Relaxed surfaces of MgVO2 (R-3m)

Miller indices refer to the conventional cell with roughly a = 3.0 Å, c = 14.8 Å. A slab's termination, or an adsorbate's site, needn't be the most stable one. Unless it was free, the lattice is the bulk crystal's, which may come from another functional.

A (10-14) slab with OH added as an adsorbate (1 H, 16 Mg, 33 O and 16 V atoms, net moment 0.3 μB), relaxed in r2SCAN+U with the first 16 atoms held:
66
Lattice="6.757 0 0 -1.4652 10.7488 0 0 0 21.0588" pbc="T T F"
O 0.007 0.013 6.013
O 2.653 5.388 6.013
V 2.077 0.679 6.086
O 4.156 1.309 6.113
Mg 6.102 2.013 6.127
O 1.297 2.7 6.062
V 3.351 3.323 6.147
O 5.448 3.998 6.124
Mg 0.675 4.698 6.123
V 4.724 6.055 6.085
O 0.046 6.684 6.112
Mg 1.992 7.388 6.126
O 3.944 8.076 6.061
V -0.759 8.697 6.147
O 1.338 9.372 6.124
Mg 3.32 10.072 6.124
V 0.136 0 8.164
O 2.19 0.642 8.224
Mg 4.147 1.325 8.206
O 6.101 2.012 8.209
V 1.39 2.662 8.24
Mg 5.474 4.016 8.21
O 0.707 4.705 8.19
V 2.787 5.375 8.162
O 4.844 6.018 8.222
Mg 0.044 6.695 8.21
O 1.993 7.388 8.218
V 4.04 8.035 8.24
Mg 1.361 9.384 8.205
O 3.349 10.082 8.173
O 3.482 3.319 8.258
O -0.629 8.696 8.26
Mg 2.168 0.663 10.35
O 4.14 1.329 10.321
Mg 3.485 3.371 10.34
O 5.514 4.025 10.322
V 0.813 4.684 10.349
O 2.835 5.342 10.312
O 0.043 6.698 10.329
Mg -0.618 8.715 10.342
O 1.372 9.403 10.304
V 3.455 10.063 10.306
O -1.26 10.731 10.34
V 6.177 2.006 10.382
O 1.473 2.651 10.372
Mg 4.797 6.009 10.351
V 2.088 7.335 10.411
O 4.151 8.033 10.366
O 3.456 3.283 12.315
O 4.891 6.118 12.341
O 2.163 0.657 12.429
V 4.22 1.337 12.449
Mg 1.481 2.688 12.441
V 0.167 6.695 12.434
Mg 4.184 8.029 12.417
O -0.582 8.733 12.42
V 1.489 9.385 12.409
Mg -1.266 10.73 12.427
O 6.271 1.972 12.517
O 0.854 4.696 12.505
O 3.532 10.036 12.474
V 5.427 4.082 12.639
O 2.211 7.339 12.576
Mg 2.956 5.278 12.832
O 4.185 4.557 14.363
H 4.54 5.108 15.065

A (10-14) slab with OH added as an adsorbate (1 H, 16 Mg, 33 O and 16 V atoms, net moment 0.5 μB), relaxed in r2SCAN+U with the first 16 atoms held:
66
Lattice="6.757 0 0 -1.4652 10.7488 0 0 0 21.0588" pbc="T T F"
O 0.007 0.013 6.013
O 2.653 5.388 6.013
V 2.077 0.679 6.086
O 4.156 1.309 6.113
Mg 6.102 2.013 6.127
O 1.297 2.7 6.062
V 3.351 3.323 6.147
O 5.448 3.998 6.124
Mg 0.675 4.698 6.123
V 4.724 6.055 6.085
O 0.046 6.684 6.112
Mg 1.992 7.388 6.126
O 3.944 8.076 6.061
V -0.759 8.697 6.147
O 1.338 9.372 6.124
Mg 3.32 10.072 6.124
O 2.192 0.642 8.222
Mg 4.147 1.324 8.202
O 6.1 2.01 8.207
V 1.389 2.662 8.239
Mg 5.478 4.016 8.211
O 0.706 4.706 8.185
V 2.784 5.377 8.166
O 4.843 6.017 8.221
Mg 0.044 6.697 8.213
O 1.994 7.389 8.221
V 4.041 8.034 8.243
Mg 1.362 9.382 8.207
O 3.35 10.082 8.176
V -1.327 10.747 8.163
O 3.483 3.319 8.254
O -0.629 8.697 8.26
Mg 2.166 0.662 10.344
O 4.132 1.328 10.327
Mg 3.479 3.376 10.319
O 5.506 4.02 10.332
V 0.818 4.696 10.34
O 2.85 5.347 10.322
Mg 4.806 6.009 10.346
O 0.036 6.711 10.329
O 1.377 9.406 10.307
V 3.456 10.066 10.31
O -1.253 10.723 10.344
V 6.173 1.993 10.374
O 1.477 2.646 10.368
V 2.087 7.335 10.419
O 4.152 8.035 10.373
Mg -0.612 8.711 10.35
O 3.47 3.281 12.298
O 4.879 6.075 12.339
O 2.179 0.683 12.434
V 4.237 1.358 12.432
Mg 1.483 2.687 12.424
Mg 4.193 8.023 12.419
O -0.591 8.742 12.429
V 1.5 9.395 12.419
Mg -1.253 10.721 12.425
O 6.253 1.993 12.519
O 0.846 4.656 12.528
V 0.166 6.678 12.453
O 3.537 10.073 12.478
V 5.419 4.045 12.608
O 2.232 7.335 12.585
Mg 2.951 5.286 12.796
O 4.267 4.483 14.331
H 4.673 5.07 14.973

A (10-14) slab with O added as an adsorbate (16 Mg, 33 O and 16 V atoms, net moment 2 μB), relaxed in r2SCAN+U with the first 16 atoms held:
65
Lattice="6.757 0 0 -1.4652 10.7488 0 0 0 21.0588" pbc="T T F"
O 0.007 0.013 6.013
O 2.653 5.388 6.013
V 2.077 0.679 6.086
O 4.156 1.309 6.113
Mg 6.102 2.013 6.127
O 1.297 2.7 6.062
V 3.351 3.323 6.147
O 5.448 3.998 6.124
Mg 0.675 4.698 6.123
V 4.724 6.055 6.085
O 0.046 6.684 6.112
Mg 1.992 7.388 6.126
O 3.944 8.076 6.061
V -0.759 8.697 6.147
O 1.338 9.372 6.124
Mg 3.32 10.072 6.124
O 2.192 0.642 8.223
Mg 4.148 1.324 8.206
O 6.103 2.006 8.201
V 1.395 2.663 8.247
Mg 5.474 4.011 8.203
O 0.708 4.71 8.162
V 2.786 5.373 8.165
O 4.84 6.019 8.22
Mg 0.039 6.699 8.205
O 1.99 7.387 8.216
Mg 1.36 9.387 8.205
O 3.349 10.08 8.178
V -1.326 10.745 8.164
O 3.481 3.32 8.258
V 4.039 8.032 8.251
O -0.629 8.694 8.262
Mg 2.17 0.661 10.348
O 4.128 1.333 10.339
O 5.504 4.025 10.295
V 0.812 4.687 10.286
Mg 4.836 5.989 10.347
O 0.023 6.711 10.34
O 1.375 9.408 10.31
V 3.464 10.066 10.313
V 6.181 1.993 10.367
O 1.524 2.65 10.385
Mg 3.533 3.353 10.353
O 2.866 5.341 10.351
V 2.074 7.352 10.391
O 4.157 8.007 10.393
Mg -0.616 8.71 10.354
O -1.245 10.716 10.351
Mg 1.502 2.668 12.426
O 3.569 3.398 12.435
O 0.808 4.631 12.443
Mg 2.847 5.347 12.427
O 4.837 5.973 12.421
Mg 4.178 8.033 12.436
O -0.601 8.724 12.441
V 1.493 9.415 12.424
Mg -1.263 10.715 12.426
O 2.132 0.691 12.454
V 4.223 1.329 12.472
O 6.247 2.087 12.494
V 0.121 6.673 12.475
O 2.21 7.329 12.543
O 3.552 10.045 12.492
V 5.574 4.059 12.831
O 5.564 4.091 14.419

A (10-14) slab with O2H added as an adsorbate (1 H, 16 Mg, 34 O and 16 V atoms, net moment 1 μB), relaxed in r2SCAN+U with the first 16 atoms held:
67
Lattice="6.757 0 0 -1.4652 10.7488 0 0 0 21.0588" pbc="T T F"
O 0.007 0.013 6.013
O 2.653 5.388 6.013
V 2.077 0.679 6.086
O 4.156 1.309 6.113
Mg 6.102 2.013 6.127
O 1.297 2.7 6.062
V 3.351 3.323 6.147
O 5.448 3.998 6.124
Mg 0.675 4.698 6.123
V 4.724 6.055 6.085
O 0.046 6.684 6.112
Mg 1.992 7.388 6.126
O 3.944 8.076 6.061
V -0.759 8.697 6.147
O 1.338 9.372 6.124
Mg 3.32 10.072 6.124
O 2.193 0.644 8.224
Mg 4.148 1.325 8.208
O 6.103 2.006 8.2
V 1.394 2.662 8.248
Mg 5.473 4.011 8.205
O 0.709 4.708 8.174
V 2.787 5.372 8.166
O 4.841 6.017 8.221
Mg 0.039 6.698 8.205
O 1.99 7.385 8.203
V 4.039 8.031 8.249
Mg 1.364 9.389 8.203
O 3.351 10.081 8.177
V -1.325 10.745 8.163
O 3.48 3.32 8.259
O -0.628 8.694 8.259
Mg 2.171 0.66 10.348
O 4.127 1.334 10.343
O 5.499 4.025 10.296
V 0.799 4.717 10.308
O 0.026 6.716 10.349
Mg -0.607 8.698 10.338
O 1.385 9.412 10.302
V 3.47 10.064 10.312
V 6.18 1.994 10.366
O 1.514 2.664 10.389
Mg 3.524 3.357 10.356
O 2.863 5.34 10.358
Mg 4.84 5.993 10.353
V 2.08 7.353 10.37
O 4.161 8.004 10.389
O -1.24 10.711 10.352
Mg 1.496 2.667 12.429
O 3.542 3.394 12.437
O 0.763 4.676 12.435
Mg 2.843 5.359 12.447
O 4.854 5.966 12.426
Mg 4.184 8.021 12.443
O -0.57 8.658 12.384
V 1.499 9.389 12.421
Mg -1.252 10.699 12.423
O 2.129 0.68 12.451
V 4.218 1.312 12.477
O 6.246 2.086 12.489
O 2.199 7.321 12.488
O 3.57 10.031 12.49
V 0.127 6.673 12.612
V 5.545 4.038 12.838
O 5.522 4.042 14.426
O 0.171 6.751 14.443
H -0.409 6.11 14.876

A (10-14) slab with O2H added as an adsorbate (1 H, 16 Mg, 34 O and 16 V atoms, net moment 1 μB), relaxed in r2SCAN+U with the first 16 atoms held:
67
Lattice="6.757 0 0 -1.4652 10.7488 0 0 0 21.0588" pbc="T T F"
O 0.007 0.013 6.013
O 2.653 5.388 6.013
V 2.077 0.679 6.086
O 4.156 1.309 6.113
Mg 6.102 2.013 6.127
O 1.297 2.7 6.062
V 3.351 3.323 6.147
O 5.448 3.998 6.124
Mg 0.675 4.698 6.123
V 4.724 6.055 6.085
O 0.046 6.684 6.112
Mg 1.992 7.388 6.126
O 3.944 8.076 6.061
V -0.759 8.697 6.147
O 1.338 9.372 6.124
Mg 3.32 10.072 6.124
O 2.193 0.644 8.224
Mg 4.147 1.323 8.209
O 6.103 2.012 8.198
Mg 5.471 4.01 8.205
O 0.701 4.705 8.156
V 2.787 5.37 8.165
O 4.843 6.01 8.226
Mg 0.041 6.699 8.204
O 1.993 7.385 8.213
V 4.041 8.033 8.248
Mg 1.362 9.389 8.206
O 3.351 10.08 8.177
V -1.323 10.744 8.16
V 1.395 2.661 8.253
O 3.488 3.321 8.267
O -0.628 8.694 8.259
O 4.13 1.332 10.338
V 0.837 4.686 10.275
O 2.88 5.341 10.342
Mg 4.832 6.015 10.348
O 0.028 6.71 10.326
O 1.378 9.408 10.307
V 3.465 10.064 10.313
O -1.241 10.709 10.339
Mg 2.169 0.668 10.365
V 6.193 1.977 10.356
O 1.518 2.645 10.401
Mg 3.497 3.337 10.373
O 5.496 4.028 10.366
V 2.078 7.351 10.39
O 4.161 8.011 10.388
Mg -0.609 8.711 10.352
O 6.256 2.01 12.443
O 0.867 4.667 12.369
Mg 2.868 5.337 12.428
O 4.849 5.988 12.433
Mg 4.188 8.026 12.436
O -0.596 8.726 12.435
V 1.5 9.41 12.422
Mg -1.26 10.715 12.414
O 2.135 0.679 12.474
V 4.22 1.311 12.475
Mg 1.494 2.679 12.55
O 3.558 3.378 12.453
V 0.139 6.675 12.464
O 2.222 7.331 12.539
O 3.556 10.032 12.493
V 5.644 4.017 12.563
O 5.914 3.933 14.407
O 0.514 3.372 14.679
H 0.289 2.792 15.418

A (10-14) slab with O2H added as an adsorbate (1 H, 16 Mg, 34 O and 16 V atoms, net moment 1 μB), relaxed in r2SCAN+U with the first 16 atoms held:
67
Lattice="6.757 0 0 -1.4652 10.7488 0 0 0 21.0588" pbc="T T F"
O 0.007 0.013 6.013
O 2.653 5.388 6.013
V 2.077 0.679 6.086
O 4.156 1.309 6.113
Mg 6.102 2.013 6.127
O 1.297 2.7 6.062
V 3.351 3.323 6.147
O 5.448 3.998 6.124
Mg 0.675 4.698 6.123
V 4.724 6.055 6.085
O 0.046 6.684 6.112
Mg 1.992 7.388 6.126
O 3.944 8.076 6.061
V -0.759 8.697 6.147
O 1.338 9.372 6.124
Mg 3.32 10.072 6.124
O 2.193 0.643 8.224
Mg 4.147 1.322 8.209
O 6.102 2.012 8.197
Mg 5.471 4.011 8.205
O 0.701 4.705 8.159
V 2.787 5.371 8.165
O 4.843 6.01 8.226
Mg 0.041 6.7 8.204
O 1.993 7.385 8.213
V 4.04 8.032 8.248
Mg 1.361 9.389 8.206
O 3.351 10.08 8.176
V -1.323 10.744 8.161
V 1.394 2.661 8.252
O 3.488 3.321 8.266
O -0.629 8.694 8.259
O 4.129 1.331 10.338
V 0.836 4.685 10.277
O 2.879 5.34 10.341
Mg 4.832 6.015 10.349
O 0.027 6.709 10.327
O 1.377 9.406 10.307
V 3.465 10.064 10.312
O -1.242 10.709 10.34
Mg 2.168 0.666 10.366
V 6.192 1.976 10.357
O 1.518 2.646 10.4
Mg 3.497 3.334 10.369
O 5.499 4.031 10.366
V 2.077 7.351 10.39
O 4.159 8.01 10.388
Mg -0.611 8.713 10.353
O 6.256 2.001 12.439
O 0.862 4.659 12.381
Mg 2.87 5.34 12.416
O 4.843 5.994 12.438
Mg 4.184 8.028 12.437
O -0.599 8.725 12.436
V 1.496 9.41 12.421
Mg -1.263 10.717 12.424
O 2.137 0.677 12.468
V 4.221 1.305 12.478
Mg 1.489 2.666 12.545
O 3.565 3.379 12.45
V 0.131 6.676 12.46
O 2.216 7.328 12.541
O 3.553 10.029 12.49
V 5.636 4.007 12.564
O 5.902 3.928 14.409
O 0.402 3.177 14.7
H 0.765 3.748 15.389

A (10-14) slab with OH added as an adsorbate (1 H, 16 Mg, 33 O and 16 V atoms, net moment 1 μB), relaxed in r2SCAN+U with the first 16 atoms held:
66
Lattice="6.757 0 0 -1.4652 10.7488 0 0 0 21.0588" pbc="T T F"
O 0.007 0.013 6.013
O 2.653 5.388 6.013
V 2.077 0.679 6.086
O 4.156 1.309 6.113
Mg 6.102 2.013 6.127
O 1.297 2.7 6.062
V 3.351 3.323 6.147
O 5.448 3.998 6.124
Mg 0.675 4.698 6.123
V 4.724 6.055 6.085
O 0.046 6.684 6.112
Mg 1.992 7.388 6.126
O 3.944 8.076 6.061
V -0.759 8.697 6.147
O 1.338 9.372 6.124
Mg 3.32 10.072 6.124
O 2.194 0.644 8.222
Mg 4.15 1.324 8.209
O 6.102 2.011 8.214
V 1.393 2.66 8.245
Mg 5.471 4.011 8.205
O 0.705 4.707 8.182
V 2.787 5.372 8.163
O 4.842 6.016 8.221
Mg 0.041 6.698 8.206
O 1.991 7.384 8.207
V 4.038 8.035 8.243
Mg 1.363 9.388 8.201
O 3.352 10.083 8.175
V -1.325 10.747 8.165
O 3.481 3.32 8.261
O -0.628 8.693 8.257
Mg 2.175 0.652 10.35
O 4.129 1.336 10.339
O 5.488 4.03 10.305
V 0.806 4.722 10.322
O 2.862 5.341 10.339
Mg 4.82 6.031 10.343
Mg -0.609 8.703 10.338
O 1.384 9.407 10.29
V 3.47 10.064 10.311
O -1.239 10.71 10.346
V 6.183 1.981 10.393
O 1.5 2.66 10.382
Mg 3.493 3.343 10.357
O 0.025 6.713 10.351
V 2.077 7.355 10.382
O 4.153 8.019 10.376
O 2.163 0.655 12.439
Mg 1.526 2.652 12.433
O 3.498 3.356 12.438
V 5.595 4.039 12.428
O 0.884 4.707 12.443
Mg 2.866 5.345 12.432
O 4.818 6.038 12.405
Mg 4.191 8.012 12.443
O -0.555 8.652 12.382
V 1.509 9.379 12.402
Mg -1.239 10.703 12.428
V 4.243 1.292 12.476
O 6.315 1.968 12.539
O 2.185 7.323 12.522
O 3.576 10.012 12.493
V 0.114 6.646 12.594
O -0.014 6.645 14.448
H 0.791 6.932 14.893

A (10-14) slab with O added as an adsorbate (16 Mg, 33 O and 16 V atoms, net moment 2 μB), relaxed in r2SCAN+U with the first 16 atoms held:
65
Lattice="6.757 0 0 -1.4652 10.7488 0 0 0 21.0588" pbc="T T F"
O 0.007 0.013 6.013
O 2.653 5.388 6.013
V 2.077 0.679 6.086
O 4.156 1.309 6.113
Mg 6.102 2.013 6.127
O 1.297 2.7 6.062
V 3.351 3.323 6.147
O 5.448 3.998 6.124
Mg 0.675 4.698 6.123
V 4.724 6.055 6.085
O 0.046 6.684 6.112
Mg 1.992 7.388 6.126
O 3.944 8.076 6.061
V -0.759 8.697 6.147
O 1.338 9.372 6.124
Mg 3.32 10.072 6.124
O 2.19 0.64 8.216
Mg 4.15 1.323 8.203
O 6.107 2.012 8.196
V 1.393 2.661 8.245
Mg 5.471 4.013 8.199
O 0.705 4.709 8.177
V 2.786 5.372 8.168
O 4.839 6.018 8.224
Mg 0.038 6.698 8.209
O 1.989 7.385 8.218
V 4.037 8.035 8.249
Mg 1.361 9.386 8.205
O 3.352 10.077 8.176
V -1.325 10.745 8.163
O 3.48 3.326 8.255
O -0.63 8.693 8.263
Mg 2.2 0.664 10.338
O 4.139 1.34 10.296
Mg 3.513 3.303 10.348
O 5.493 4.033 10.294
V 0.822 4.688 10.312
O 0.017 6.71 10.347
O 1.376 9.405 10.311
V 3.453 10.104 10.318
O -1.234 10.717 10.349
V 6.177 1.974 10.358
O 1.506 2.645 10.386
O 2.872 5.327 10.36
Mg 4.817 6.024 10.35
V 2.071 7.355 10.395
O 4.146 8.029 10.392
Mg -0.62 8.719 10.354
O 2.218 0.695 12.42
Mg 1.536 2.652 12.428
O 3.556 3.255 12.419
V 5.604 4.003 12.406
Mg 2.866 5.334 12.436
O 4.804 6.028 12.448
Mg 4.168 8.027 12.436
O -0.62 8.74 12.444
V 1.483 9.409 12.427
Mg -1.261 10.718 12.424
O 6.21 1.92 12.493
O 0.924 4.631 12.497
V 0.124 6.665 12.48
O 2.198 7.348 12.545
O 3.505 10.115 12.464
V 4.218 1.285 12.837
O 4.163 1.281 14.423

A (10-14) slab with O2H added as an adsorbate (1 H, 16 Mg, 34 O and 16 V atoms, net moment 1 μB), relaxed in r2SCAN+U with the first 16 atoms held:
67
Lattice="6.757 0 0 -1.4652 10.7488 0 0 0 21.0588" pbc="T T F"
O 0.007 0.013 6.013
O 2.653 5.388 6.013
V 2.077 0.679 6.086
O 4.156 1.309 6.113
Mg 6.102 2.013 6.127
O 1.297 2.7 6.062
V 3.351 3.323 6.147
O 5.448 3.998 6.124
Mg 0.675 4.698 6.123
V 4.724 6.055 6.085
O 0.046 6.684 6.112
Mg 1.992 7.388 6.126
O 3.944 8.076 6.061
V -0.759 8.697 6.147
O 1.338 9.372 6.124
Mg 3.32 10.072 6.124
O 2.196 0.639 8.22
Mg 4.148 1.322 8.202
O 6.099 2.009 8.191
V 1.391 2.661 8.238
Mg 5.477 4.019 8.205
O 0.707 4.71 8.171
V 2.787 5.375 8.165
O 4.841 6.02 8.225
Mg 0.039 6.697 8.212
O 1.99 7.387 8.215
Mg 1.361 9.384 8.208
O 3.352 10.08 8.194
V -1.321 10.742 8.16
O 3.486 3.319 8.257
V 4.04 8.032 8.252
O -0.628 8.693 8.264
Mg 2.175 0.657 10.345
V 6.19 1.977 10.343
Mg 3.508 3.34 10.326
O 5.507 4.038 10.31
V 0.82 4.69 10.311
O 2.871 5.345 10.339
O 0.017 6.713 10.349
O 1.381 9.412 10.311
V 3.457 10.102 10.339
O -1.241 10.706 10.341
O 4.124 1.33 10.353
O 1.504 2.64 10.361
Mg 4.826 6.012 10.37
V 2.071 7.358 10.395
O 4.145 8.04 10.394
Mg -0.618 8.71 10.361
O 3.514 3.291 12.34
O 2.207 0.681 12.433
O 6.292 1.91 12.423
Mg 1.527 2.652 12.415
Mg 2.854 5.331 12.414
Mg 4.17 8.02 12.446
O -0.613 8.731 12.445
V 1.486 9.401 12.427
Mg -1.235 10.712 12.434
V 5.564 3.947 12.527
O 0.914 4.631 12.487
O 4.79 6.024 12.461
V 0.115 6.645 12.491
O 2.193 7.343 12.543
O 3.526 10.097 12.489
V 4.273 1.325 12.579
O 4.336 1.731 14.374
O 5.176 3.02 14.574
H 4.536 3.485 15.126

A (10-14) slab with O2H added as an adsorbate (1 H, 16 Mg, 34 O and 16 V atoms, net moment 1 μB), relaxed in r2SCAN+U with the first 16 atoms held:
67
Lattice="6.757 0 0 -1.4652 10.7488 0 0 0 21.0588" pbc="T T F"
O 0.007 0.013 6.013
O 2.653 5.388 6.013
V 2.077 0.679 6.086
O 4.156 1.309 6.113
Mg 6.102 2.013 6.127
O 1.297 2.7 6.062
V 3.351 3.323 6.147
O 5.448 3.998 6.124
Mg 0.675 4.698 6.123
V 4.724 6.055 6.085
O 0.046 6.684 6.112
Mg 1.992 7.388 6.126
O 3.944 8.076 6.061
V -0.759 8.697 6.147
O 1.338 9.372 6.124
Mg 3.32 10.072 6.124
O 2.196 0.64 8.22
Mg 4.148 1.322 8.201
O 6.099 2.009 8.191
V 1.391 2.661 8.238
Mg 5.477 4.019 8.205
O 0.707 4.709 8.172
V 2.787 5.376 8.165
O 4.84 6.02 8.224
Mg 0.039 6.697 8.212
O 1.99 7.387 8.216
Mg 1.361 9.384 8.208
O 3.352 10.08 8.196
V -1.322 10.743 8.16
O 3.486 3.318 8.256
V 4.04 8.031 8.251
O -0.628 8.693 8.263
Mg 2.172 0.657 10.345
V 6.189 1.977 10.346
Mg 3.506 3.34 10.325
O 5.507 4.038 10.31
V 0.82 4.689 10.312
O 2.871 5.346 10.338
O 0.017 6.713 10.349
O 1.381 9.412 10.311
V 3.456 10.102 10.341
O -1.243 10.706 10.341
O 4.123 1.329 10.355
O 1.503 2.639 10.36
Mg 4.826 6.012 10.37
V 2.071 7.358 10.395
O 4.144 8.041 10.393
Mg -0.618 8.711 10.361
O 3.517 3.292 12.337
O 2.205 0.677 12.433
O 6.298 1.912 12.424
Mg 1.529 2.649 12.418
Mg 2.856 5.329 12.415
Mg 4.171 8.018 12.445
O -0.613 8.731 12.445
V 1.485 9.401 12.427
Mg -1.234 10.713 12.437
V 5.565 3.947 12.526
O 0.915 4.631 12.488
O 4.791 6.026 12.461
V 0.117 6.646 12.49
O 2.194 7.343 12.543
O 3.526 10.096 12.487
V 4.273 1.321 12.562
O 4.337 1.734 14.378
O 5.179 2.989 14.581
H 4.584 3.441 15.191

A (10-14) slab with O2H added as an adsorbate (1 H, 16 Mg, 34 O and 16 V atoms, net moment 1 μB), relaxed in r2SCAN+U with the first 16 atoms held:
67
Lattice="6.757 0 0 -1.4652 10.7488 0 0 0 21.0588" pbc="T T F"
O 0.007 0.013 6.013
O 2.653 5.388 6.013
V 2.077 0.679 6.086
O 4.156 1.309 6.113
Mg 6.102 2.013 6.127
O 1.297 2.7 6.062
V 3.351 3.323 6.147
O 5.448 3.998 6.124
Mg 0.675 4.698 6.123
V 4.724 6.055 6.085
O 0.046 6.684 6.112
Mg 1.992 7.388 6.126
O 3.944 8.076 6.061
V -0.759 8.697 6.147
O 1.338 9.372 6.124
Mg 3.32 10.072 6.124
O 2.197 0.644 8.222
Mg 4.156 1.324 8.206
O 6.103 2.01 8.206
V 1.391 2.663 8.247
Mg 5.476 4.015 8.201
O 0.707 4.709 8.175
V 2.786 5.374 8.163
O 4.839 6.02 8.22
Mg 0.039 6.697 8.21
O 1.989 7.385 8.212
V 4.037 8.033 8.246
Mg 1.358 9.384 8.204
O 3.352 10.081 8.191
V -1.326 10.747 8.162
O 3.484 3.317 8.255
O -0.633 8.694 8.259
Mg 2.161 0.667 10.33
Mg 3.492 3.333 10.326
O 5.499 4.036 10.284
V 0.826 4.683 10.318
O 2.871 5.343 10.339
Mg 4.821 6.022 10.35
O 0.014 6.711 10.339
O 1.368 9.404 10.294
V 3.436 10.09 10.335
O -1.264 10.711 10.336
O 4.153 1.337 10.356
V 6.197 1.987 10.383
O 1.506 2.644 10.387
V 2.066 7.353 10.391
O 4.138 8.036 10.385
Mg -0.626 8.715 10.353
O 3.568 3.296 12.332
O 2.184 0.639 12.362
V 5.621 4 12.398
Mg 2.873 5.321 12.424
O 4.808 6.029 12.438
Mg 4.169 8.02 12.436
O -0.623 8.731 12.435
V 1.479 9.389 12.404
Mg -1.265 10.722 12.415
O 6.276 1.936 12.516
O 0.932 4.639 12.501
V 0.128 6.655 12.476
O 2.201 7.336 12.541
O 3.505 10.088 12.485
V 4.171 1.307 12.564
Mg 1.567 2.634 12.559
O 3.918 1.554 14.407
O 2.595 2.212 14.623
H 2.231 1.624 15.297

A (10-14) slab (16 Mg, 32 O and 16 V atoms), relaxed in r2SCAN+U with the first 16 atoms held:
64
Lattice="6.757 0 0 -1.4652 10.7488 0 0 0 21.0588" pbc="T T F"
O 0.007 0.013 6.013
O 2.653 5.388 6.013
V 2.077 0.679 6.086
O 4.156 1.309 6.113
Mg 6.102 2.013 6.127
O 1.297 2.7 6.062
V 3.351 3.323 6.147
O 5.448 3.998 6.124
Mg 0.675 4.698 6.123
V 4.724 6.055 6.085
O 0.046 6.684 6.112
Mg 1.992 7.388 6.126
O 3.944 8.076 6.061
V -0.759 8.697 6.147
O 1.338 9.372 6.124
Mg 3.32 10.072 6.124
O 2.194 0.643 8.221
Mg 4.15 1.324 8.207
O 6.102 2.01 8.214
V 1.393 2.661 8.245
Mg 5.472 4.011 8.202
O 0.705 4.708 8.175
V 2.787 5.371 8.163
O 4.84 6.017 8.22
Mg 0.039 6.698 8.207
O 1.991 7.384 8.214
V 4.038 8.035 8.245
Mg 1.361 9.386 8.203
O 3.35 10.082 8.176
V -1.325 10.746 8.164
O 3.482 3.32 8.259
O -0.629 8.694 8.259
Mg 2.175 0.654 10.349
O 4.131 1.334 10.336
O 5.489 4.031 10.295
V 0.821 4.693 10.311
O 2.869 5.341 10.341
Mg 4.82 6.026 10.348
O 0.019 6.709 10.334
O 1.378 9.405 10.297
V 3.467 10.066 10.313
O -1.242 10.715 10.342
V 6.184 1.978 10.391
O 1.509 2.645 10.381
Mg 3.498 3.339 10.355
V 2.073 7.353 10.392
O 4.154 8.018 10.38
Mg -0.612 8.713 10.353
O 2.167 0.668 12.442
Mg 1.538 2.654 12.433
O 3.521 3.354 12.434
V 5.62 4.027 12.407
Mg 2.868 5.338 12.429
O 4.814 6.041 12.443
Mg 4.186 8.026 12.431
O -0.589 8.727 12.431
V 1.507 9.403 12.41
Mg -1.243 10.711 12.428
V 4.247 1.297 12.47
O 6.317 1.963 12.542
O 0.915 4.651 12.494
V 0.136 6.673 12.469
O 2.205 7.338 12.543
O 3.563 10.024 12.495
